Relaxed structures from a DFT study of CF3COOH adsorbed on amorphous Al2O3 with 7.2 OH per nm²

They can include metastable forms and reference structures, such as a clean host or a free molecule. Learned potentials proposed many of the starting structures, and made any amorphous part.

A slab (Al36C2F3H15O63), relaxed in r2SCAN+rVV10 with the first 52 atoms held:
119
Lattice="10.3634 0 0 -0.0736 10.699 0 0 0 33" pbc="T T F"
H 0.559 4.656 5
H 9.607 0.713 5.199
H 5.632 10.403 5.731
O 0.467 5.129 5.829
O 9.748 10.666 5.761
H 9.216 6.821 6.071
O 5.081 10.394 6.52
H 5.85 3.325 6.611
H 1.074 0.032 6.696
O 8.667 6.339 6.703
O 9.895 2.857 6.856
O 7.309 9.059 6.923
O 7.394 1.112 7.008
O 5.21 2.731 7.013
O 2.407 3.369 7.13
Al 9.449 4.684 7.081
Al 1.776 5.05 7.104
O 2.843 6.349 7.106
Al 8.641 10.293 7.097
O 1.708 0.529 7.281
Al 1.059 2.227 7.485
Al 5.694 1.061 7.626
O 7.882 4.029 7.639
O 9.609 8.793 7.656
Al 5.698 9.097 7.78
Al 8.473 2.212 7.85
Al 8.071 7.673 7.858
O 3.776 9.044 8.201
Al 3.864 3.176 8.336
O 0.419 4.942 8.326
O 9.387 0.712 8.424
Al 3.141 7.388 8.432
O 4.031 1.361 8.509
O 6.329 7.542 8.528
Al 2.936 10.63 8.5
O 5.972 10.427 8.972
Al 6.879 4.149 9.114
O 0.801 2.328 9.245
O 5.134 4.168 9.174
Al 10.305 8.272 9.16
O 1.593 7.613 9.329
O 9.011 7.104 9.36
O 7.605 2.534 9.503
O 2.728 4.054 9.619
Al 0.226 0.58 9.739
O 4.096 6.629 9.674
Al 0.954 4.024 9.782
O 1.936 10.629 9.955
O 7.274 5.504 10.122
Al 5.875 6.843 10.183
O 9.971 9.604 10.252
Al 4.009 4.947 10.604
Al 5.929 10.123 10.639
Al 8.888 5.94 10.697
O 10.052 4.552 10.96
Al 8.034 1.813 11.081
Al 1.97 7.261 11.079
O 9.763 1.338 11.222
O 6.377 8.432 11.178
O 4.418 10.535 11.456
O 6.976 0.51 11.558
O 2.452 5.639 11.562
O 5.232 5.965 11.619
O 0.246 7.437 11.682
Al 2.578 10.385 11.729
O 4.488 3.578 11.782
Al 10.08 9.146 11.903
O 2.74 8.5 12.05
O 7.618 3.097 12.197
O 2.277 1.465 12.254
O 8.602 5.947 12.507
O 0.887 10.22 12.543
Al 0.43 1.207 12.714
Al 3.452 2.595 12.827
Al 5.989 3.328 12.774
Al 9.675 4.387 12.808
Al 7.034 8.506 12.857
O 8.787 8.675 12.988
Al 5.238 0.215 13.056
Al 2.249 5.361 13.306
Al 5.104 6.136 13.322
O 0.262 2.915 13.382
O 5.037 1.908 13.489
O 0.533 5.529 13.548
Al 9.947 7.059 13.474
H 1.236 3.26 13.695
O 3.6 10.131 13.739
O 2.565 3.735 13.8
O 6.469 7.143 13.794
O 6.514 9.974 13.768
O 9.421 0.887 13.948
O 6.028 4.71 13.913
O 3.47 6.558 13.872
Al 2.824 8.352 13.933
Al 7.614 5.645 14.074
O 0.962 8.061 14.203
O 8.629 4.159 14.335
H 3.245 10.631 14.512
Al 7.997 10.623 14.587
Al 9.11 2.501 14.746
O 8.827 6.748 14.941
H 0.778 8.462 15.061
O 2.345 1.109 15.272
O 7.576 1.553 15.283
H 8.537 7.599 15.335
H 6.758 1.843 15.693
O 3.114 8.613 15.652
O 8.451 9.402 15.742
H 3.066 7.847 16.224
F 4.781 0.569 16.27
C 2.632 1.627 16.344
O 10.018 2.741 16.267
F 4.734 2.704 16.615
H 9.905 3.653 16.554
H 0.845 2.43 16.686
H 8.431 9.599 16.679
C 4.087 1.544 16.874
O 1.872 2.29 17.121
F 4.134 1.333 18.187

A slab (Al36C2F3H15O63), relaxed in r2SCAN+rVV10 with the first 52 atoms held:
119
Lattice="10.3634 0 0 -0.0736 10.699 0 0 0 33" pbc="T T F"
H 0.559 4.656 5
H 9.607 0.713 5.199
H 5.632 10.403 5.731
O 0.467 5.129 5.829
O 9.748 10.666 5.761
H 9.216 6.821 6.071
O 5.081 10.394 6.52
H 5.85 3.325 6.611
H 1.074 0.032 6.696
O 8.667 6.339 6.703
O 9.895 2.857 6.856
O 7.309 9.059 6.923
O 7.394 1.112 7.008
O 5.21 2.731 7.013
O 2.407 3.369 7.13
Al 9.449 4.684 7.081
Al 1.776 5.05 7.104
O 2.843 6.349 7.106
Al 8.641 10.293 7.097
O 1.708 0.529 7.281
Al 1.059 2.227 7.485
Al 5.694 1.061 7.626
O 7.882 4.029 7.639
O 9.609 8.793 7.656
Al 5.698 9.097 7.78
Al 8.473 2.212 7.85
Al 8.071 7.673 7.858
O 3.776 9.044 8.201
Al 3.864 3.176 8.336
O 0.419 4.942 8.326
O 9.387 0.712 8.424
Al 3.141 7.388 8.432
O 4.031 1.361 8.509
O 6.329 7.542 8.528
Al 2.936 10.63 8.5
O 5.972 10.427 8.972
Al 6.879 4.149 9.114
O 0.801 2.328 9.245
O 5.134 4.168 9.174
Al 10.305 8.272 9.16
O 1.593 7.613 9.329
O 9.011 7.104 9.36
O 7.605 2.534 9.503
O 2.728 4.054 9.619
Al 0.226 0.58 9.739
O 4.096 6.629 9.674
Al 0.954 4.024 9.782
O 1.936 10.629 9.955
O 7.274 5.504 10.122
Al 5.875 6.843 10.183
O 9.971 9.604 10.252
Al 4.009 4.947 10.604
Al 5.9 10.12 10.644
Al 8.884 5.939 10.719
O 10.047 4.546 10.955
Al 8.031 1.817 11.084
Al 2.001 7.264 11.073
O 9.756 1.326 11.213
O 6.379 8.441 11.201
O 4.397 10.529 11.499
O 6.901 0.558 11.572
O 2.476 5.646 11.566
O 5.232 5.98 11.619
O 0.274 7.423 11.646
O 4.524 3.556 11.748
Al 2.559 10.393 11.683
Al 10.097 9.128 11.896
O 2.747 8.53 12.049
O 7.679 3.12 12.196
O 2.313 1.425 12.321
O 8.607 5.938 12.545
O 0.888 10.221 12.53
Al 0.411 1.202 12.712
Al 3.504 2.585 12.821
Al 6.029 3.321 12.756
Al 9.621 4.354 12.812
Al 7.067 8.467 12.882
Al 5.346 0.221 13.045
O 8.819 8.61 12.96
Al 2.269 5.348 13.309
Al 5.146 6.124 13.324
O 0.286 2.905 13.365
Al 9.976 7.017 13.396
O 5.082 1.903 13.481
O 0.546 5.491 13.533
H 1.237 3.253 13.653
O 2.619 3.727 13.785
O 6.623 9.97 13.775
O 9.418 0.898 13.93
O 6.027 4.683 13.877
O 3.504 6.556 13.872
O 6.501 7.127 13.862
Al 2.86 8.319 13.916
O 3.89 9.975 13.906
O 1.003 8.025 14.133
Al 7.577 5.593 14.313
O 8.676 4.142 14.377
Al 8.044 10.64 14.637
Al 9.18 2.495 14.86
H 3.886 10.034 14.879
O 8.963 6.832 14.97
H 0.884 8.291 15.053
O 7.613 1.541 15.346
H 8.669 7.732 15.288
O 2.975 8.592 15.685
O 8.486 9.384 15.768
H 6.994 1.779 16.036
O 7.134 5.322 16.229
H 9.292 6.148 16.167
H 3.17 7.853 16.26
O 10.006 2.49 16.366
H 8.987 9.637 16.545
H 0.36 3.091 16.56
C 7.996 5.172 17.102
O 9.195 5.609 17.084
F 7.043 3.216 18.006
C 7.589 4.388 18.364
F 6.662 5.086 19.034
F 8.614 4.155 19.169

A slab (Al36C2F3H15O63), relaxed in r2SCAN+rVV10 with the first 52 atoms held:
119
Lattice="10.3634 0 0 -0.0736 10.699 0 0 0 33" pbc="T T F"
H 0.559 4.656 5
H 9.607 0.713 5.199
H 5.632 10.403 5.731
O 0.467 5.129 5.829
O 9.748 10.666 5.761
H 9.216 6.821 6.071
O 5.081 10.394 6.52
H 5.85 3.325 6.611
H 1.074 0.032 6.696
O 8.667 6.339 6.703
O 9.895 2.857 6.856
O 7.309 9.059 6.923
O 7.394 1.112 7.008
O 5.21 2.731 7.013
O 2.407 3.369 7.13
Al 9.449 4.684 7.081
Al 1.776 5.05 7.104
O 2.843 6.349 7.106
Al 8.641 10.293 7.097
O 1.708 0.529 7.281
Al 1.059 2.227 7.485
Al 5.694 1.061 7.626
O 7.882 4.029 7.639
O 9.609 8.793 7.656
Al 5.698 9.097 7.78
Al 8.473 2.212 7.85
Al 8.071 7.673 7.858
O 3.776 9.044 8.201
Al 3.864 3.176 8.336
O 0.419 4.942 8.326
O 9.387 0.712 8.424
Al 3.141 7.388 8.432
O 4.031 1.361 8.509
O 6.329 7.542 8.528
Al 2.936 10.63 8.5
O 5.972 10.427 8.972
Al 6.879 4.149 9.114
O 0.801 2.328 9.245
O 5.134 4.168 9.174
Al 10.305 8.272 9.16
O 1.593 7.613 9.329
O 9.011 7.104 9.36
O 7.605 2.534 9.503
O 2.728 4.054 9.619
Al 0.226 0.58 9.739
O 4.096 6.629 9.674
Al 0.954 4.024 9.782
O 1.936 10.629 9.955
O 7.274 5.504 10.122
Al 5.875 6.843 10.183
O 9.971 9.604 10.252
Al 4.009 4.947 10.604
Al 5.922 10.117 10.637
Al 8.886 5.933 10.704
O 10.068 4.56 10.969
Al 8.017 1.822 11.093
Al 1.972 7.256 11.067
O 9.751 1.341 11.206
O 6.386 8.438 11.188
O 4.411 10.533 11.454
O 6.934 0.525 11.578
O 2.471 5.651 11.572
O 5.229 5.978 11.624
O 0.267 7.448 11.689
Al 2.574 10.411 11.716
O 4.494 3.58 11.783
Al 10.086 9.151 11.899
O 2.738 8.516 12.016
O 7.595 3.124 12.169
O 2.287 1.465 12.285
O 8.62 5.946 12.517
O 0.879 10.234 12.557
Al 0.393 1.226 12.712
Al 3.464 2.606 12.849
Al 5.99 3.334 12.787
Al 9.703 4.391 12.834
Al 7.055 8.511 12.872
Al 5.282 0.233 13.027
O 8.81 8.656 12.984
Al 2.272 5.374 13.315
Al 5.123 6.146 13.326
O 0.313 2.931 13.37
O 5.042 1.905 13.492
Al 9.959 7.073 13.481
O 0.561 5.561 13.559
H 1.253 3.261 13.695
O 2.63 3.774 13.819
O 6.482 7.151 13.808
Al 2.833 8.377 13.849
O 6.526 9.976 13.787
O 3.598 10.107 13.755
O 9.345 0.943 13.878
O 6.034 4.721 13.922
O 3.48 6.619 13.88
Al 7.638 5.63 14.093
O 1.014 8.097 14.25
O 8.651 4.143 14.33
H 3.248 0.011 14.453
Al 7.986 10.679 14.619
Al 9.138 2.51 14.872
O 8.846 6.756 14.94
H 0.687 8.713 14.919
O 7.562 1.573 15.344
H 8.559 7.597 15.353
O 2.724 1.05 15.459
O 3.262 8.555 15.684
O 8.517 9.439 15.724
H 6.866 1.806 15.961
H 3.653 9.426 16.154
O 10.053 2.436 16.314
H 3.213 7.813 16.292
C 3.536 0.944 16.399
H 0.615 2.674 16.352
H 8.712 9.697 16.626
F 5.048 2.737 16.715
O 4.103 10.627 16.76
F 2.947 3.183 17.031
C 3.872 2.235 17.185
F 4.029 2.01 18.489

A slab (Al36C2F3H15O63), relaxed in r2SCAN+rVV10 with the first 52 atoms held:
119
Lattice="10.3634 0 0 -0.0736 10.699 0 0 0 33" pbc="T T F"
H 0.559 4.656 5
H 9.607 0.713 5.199
H 5.632 10.403 5.731
O 0.467 5.129 5.829
O 9.748 10.666 5.761
H 9.216 6.821 6.071
O 5.081 10.394 6.52
H 5.85 3.325 6.611
H 1.074 0.032 6.696
O 8.667 6.339 6.703
O 9.895 2.857 6.856
O 7.309 9.059 6.923
O 7.394 1.112 7.008
O 5.21 2.731 7.013
O 2.407 3.369 7.13
Al 9.449 4.684 7.081
Al 1.776 5.05 7.104
O 2.843 6.349 7.106
Al 8.641 10.293 7.097
O 1.708 0.529 7.281
Al 1.059 2.227 7.485
Al 5.694 1.061 7.626
O 7.882 4.029 7.639
O 9.609 8.793 7.656
Al 5.698 9.097 7.78
Al 8.473 2.212 7.85
Al 8.071 7.673 7.858
O 3.776 9.044 8.201
Al 3.864 3.176 8.336
O 0.419 4.942 8.326
O 9.387 0.712 8.424
Al 3.141 7.388 8.432
O 4.031 1.361 8.509
O 6.329 7.542 8.528
Al 2.936 10.63 8.5
O 5.972 10.427 8.972
Al 6.879 4.149 9.114
O 0.801 2.328 9.245
O 5.134 4.168 9.174
Al 10.305 8.272 9.16
O 1.593 7.613 9.329
O 9.011 7.104 9.36
O 7.605 2.534 9.503
O 2.728 4.054 9.619
Al 0.226 0.58 9.739
O 4.096 6.629 9.674
Al 0.954 4.024 9.782
O 1.936 10.629 9.955
O 7.274 5.504 10.122
Al 5.875 6.843 10.183
O 9.971 9.604 10.252
Al 4.009 4.947 10.604
Al 5.882 10.107 10.642
Al 8.889 5.938 10.714
O 10.065 4.551 10.956
Al 8.011 1.796 11.083
Al 1.998 7.285 11.078
O 9.734 1.312 11.202
O 6.365 8.435 11.198
O 4.381 10.55 11.497
O 6.882 0.537 11.577
O 2.474 5.653 11.561
O 5.234 5.969 11.617
O 0.302 7.461 11.679
Al 2.549 10.394 11.684
O 4.505 3.581 11.782
Al 10.099 9.149 11.905
O 2.767 8.535 12.058
O 2.283 1.46 12.296
O 7.647 3.039 12.257
O 8.654 5.984 12.501
O 0.898 10.245 12.524
Al 0.388 1.231 12.701
Al 3.517 2.546 12.778
Al 6.02 3.337 12.802
Al 9.657 4.422 12.835
Al 7.074 8.454 12.878
Al 5.351 0.216 13.042
O 8.818 8.665 12.975
Al 2.263 5.413 13.292
Al 5.169 6.125 13.325
O 0.141 2.892 13.386
Al 9.946 7.05 13.443
O 5.055 1.901 13.489
O 0.568 5.518 13.571
H 1.623 3.354 13.807
O 2.573 3.713 13.783
O 6.599 9.947 13.777
O 9.425 0.808 13.937
O 5.999 4.682 13.926
O 3.516 6.546 13.871
O 6.494 7.135 13.862
Al 2.866 8.332 13.926
O 3.865 10.009 13.905
O 1.02 8.047 14.165
O 8.621 4.202 14.362
Al 9.048 2.496 14.545
Al 7.563 5.649 14.499
Al 8.029 10.584 14.642
H 3.882 10.044 14.88
O 8.942 6.821 14.957
H 0.932 8.186 15.117
O 7.568 1.559 15.211
H 8.672 7.655 15.394
O 3.036 8.562 15.694
H 6.975 1.877 15.896
O 8.406 9.419 15.862
H 3.389 7.851 16.229
O 9.749 2.733 16.309
H 0.078 3.405 16.336
O 6.928 5.565 16.252
H 8.862 9.663 16.667
H 8.946 3.154 16.759
C 6.763 4.601 17.043
F 4.433 5.099 17.148
O 7.458 3.594 17.224
C 5.486 4.754 17.912
F 5.172 3.626 18.551
F 5.662 5.72 18.826

A slab (Al36C2F3H15O63), relaxed in r2SCAN+rVV10 with the first 52 atoms held:
119
Lattice="10.3634 0 0 -0.0736 10.699 0 0 0 33" pbc="T T F"
H 0.559 4.656 5
H 9.607 0.713 5.199
H 5.632 10.403 5.731
O 0.467 5.129 5.829
O 9.748 10.666 5.761
H 9.216 6.821 6.071
O 5.081 10.394 6.52
H 5.85 3.325 6.611
H 1.074 0.032 6.696
O 8.667 6.339 6.703
O 9.895 2.857 6.856
O 7.309 9.059 6.923
O 7.394 1.112 7.008
O 5.21 2.731 7.013
O 2.407 3.369 7.13
Al 9.449 4.684 7.081
Al 1.776 5.05 7.104
O 2.843 6.349 7.106
Al 8.641 10.293 7.097
O 1.708 0.529 7.281
Al 1.059 2.227 7.485
Al 5.694 1.061 7.626
O 7.882 4.029 7.639
O 9.609 8.793 7.656
Al 5.698 9.097 7.78
Al 8.473 2.212 7.85
Al 8.071 7.673 7.858
O 3.776 9.044 8.201
Al 3.864 3.176 8.336
O 0.419 4.942 8.326
O 9.387 0.712 8.424
Al 3.141 7.388 8.432
O 4.031 1.361 8.509
O 6.329 7.542 8.528
Al 2.936 10.63 8.5
O 5.972 10.427 8.972
Al 6.879 4.149 9.114
O 0.801 2.328 9.245
O 5.134 4.168 9.174
Al 10.305 8.272 9.16
O 1.593 7.613 9.329
O 9.011 7.104 9.36
O 7.605 2.534 9.503
O 2.728 4.054 9.619
Al 0.226 0.58 9.739
O 4.096 6.629 9.674
Al 0.954 4.024 9.782
O 1.936 10.629 9.955
O 7.274 5.504 10.122
Al 5.875 6.843 10.183
O 9.971 9.604 10.252
Al 4.009 4.947 10.604
Al 5.9 10.105 10.644
Al 8.883 5.936 10.718
O 10.055 4.553 10.951
Al 8.023 1.827 11.093
Al 1.992 7.263 11.069
O 9.745 1.312 11.211
O 6.4 8.447 11.212
O 2.473 5.645 11.55
O 4.4 10.518 11.529
O 6.874 0.566 11.586
O 5.23 5.98 11.622
O 0.3 7.46 11.68
Al 2.556 10.411 11.671
O 4.533 3.553 11.753
Al 10.1 9.14 11.893
O 2.757 8.549 12.021
O 7.664 3.12 12.201
O 2.321 1.425 12.329
O 8.644 5.984 12.513
O 0.889 10.23 12.555
Al 0.402 1.228 12.711
Al 3.512 2.591 12.83
Al 6.034 3.348 12.781
Al 9.617 4.42 12.836
Al 7.096 8.466 12.909
Al 5.419 0.249 13.013
O 8.848 8.668 13.001
O 0.285 2.95 13.307
Al 2.276 5.337 13.288
Al 5.173 6.128 13.334
O 5.08 1.897 13.499
Al 9.949 7.043 13.457
H 1.21 3.269 13.644
O 0.576 5.549 13.554
O 2.645 3.738 13.79
O 3.493 6.583 13.817
Al 2.874 8.298 13.833
O 6.64 9.986 13.8
O 9.423 0.935 13.93
O 6.027 4.691 13.913
O 6.488 7.153 13.871
O 3.892 9.869 13.986
O 1.054 8.118 14.255
O 8.673 4.16 14.395
Al 7.571 5.617 14.525
H 0.668 8.936 14.599
Al 8.066 10.67 14.659
Al 9.188 2.528 14.873
H 3.943 10.082 14.926
O 8.943 6.802 14.961
O 7.621 1.576 15.358
H 8.701 7.628 15.423
O 3.17 8.224 15.841
O 8.593 9.469 15.799
H 6.97 1.85 16.006
H 3.878 7.566 16.068
O 10.229 2.412 16.232
O 6.983 5.456 16.275
H 2.37 7.879 16.255
O 4.902 6.306 16.412
H 0.213 3.195 16.657
H 8.883 9.758 16.666
C 5.818 5.565 16.755
F 5.652 3.296 17.427
C 5.57 4.562 17.911
F 4.367 4.703 18.46
F 6.49 4.684 18.874
